Relaxed structures: In0.5625Ga0.4375As/In0.25Ga0.75As on InP(001)

Each layer is strained to the substrate's lattice, and an alloy is one quasirandom cell.

A superlattice of the two layers (As48Ga28In20), relaxed in r2SCAN:
96
Lattice="8.3226 0 0 0 8.3226 0 0 0 34.64" pbc="T T T"
In 8.271 4.171 0.788
In 8.257 8.309 0.847
Ga 4.226 4.174 0.854
In 4.217 8.313 0.862
As 2.165 4.237 2.201
As 6.171 4.157 2.357
As 2.072 8.235 2.356
As 6.242 0.011 2.515
Ga 2.093 6.18 3.707
In 2.091 2.13 3.768
Ga 6.228 2.139 3.799
Ga 6.231 6.19 3.766
As 0.01 6.137 5.092
As 4.151 6.149 5.11
As 4.261 2.178 5.244
As 8.221 2.184 5.223
Ga 4.19 4.206 6.62
Ga 8.292 4.204 6.615
In 4.192 8.283 6.635
In 8.286 8.282 6.635
As 2.08 4.172 7.93
As 6.241 4.27 8.039
As 2.086 0.01 8.14
As 6.229 8.22 8.248
In 6.228 2.143 9.613
In 2.102 2.156 9.607
In 2.099 6.186 9.602
Ga 6.231 6.184 9.599
As 8.219 6.211 11.022
As 0.007 2.096 11.149
As 4.272 6.133 11.092
As 4.162 2.194 11.22
Ga 4.201 4.207 12.621
In 4.194 8.284 12.617
In 8.286 8.272 12.631
In 8.294 4.198 12.67
As 6.124 4.169 14.149
As 2.205 4.279 14.055
As 2.084 8.198 14.158
As 6.234 0 14.252
In 2.125 2.11 15.536
Ga 6.194 2.118 15.547
Ga 2.132 6.201 15.58
Ga 6.204 6.211 15.552
As 8.216 2.194 16.919
As 8.306 6.123 16.863
As 4.193 6.242 17.002
As 4.268 2.077 17.06
In 8.267 8.307 18.324
Ga 4.213 4.17 18.387
Ga 8.265 4.171 18.36
Ga 4.224 8.311 18.4
As 2.071 4.158 19.634
As 2.163 0.003 19.703
As 6.244 4.171 19.84
As 6.17 8.317 19.909
In 2.089 2.099 21.234
In 2.09 6.224 21.227
Ga 6.23 6.229 21.244
Ga 6.229 2.096 21.259
As 4.248 2.09 22.727
As 8.233 2.08 22.709
As 4.263 6.232 22.698
As 8.219 6.242 22.68
Ga 4.209 4.177 24.058
Ga 8.269 4.178 24.054
Ga 4.211 8.305 24.063
Ga 8.271 8.306 24.058
As 2.087 4.248 25.336
As 2.078 8.232 25.357
As 6.243 -0.001 25.489
As 6.229 4.161 25.469
In 2.094 2.09 26.823
Ga 6.231 2.093 26.836
Ga 2.093 6.227 26.802
Ga 6.233 6.229 26.83
As 8.218 2.159 28.245
As 4.174 6.242 28.215
As 8.315 6.164 28.16
As 4.267 2.076 28.299
Ga 4.206 4.176 29.615
Ga 8.268 4.18 29.619
Ga 4.215 8.304 29.629
In 8.27 8.301 29.687
As 2.08 4.162 30.882
As 2.205 0 31.006
As 6.229 4.179 31.073
As 6.114 8.311 31.194
In 2.124 2.121 32.506
Ga 6.192 2.118 32.509
In 2.126 6.203 32.506
Ga 6.193 6.209 32.51
As 8.221 2.065 33.892
As 8.215 6.256 33.876
As 4.257 2.189 34.041
As 4.27 6.136 34.026
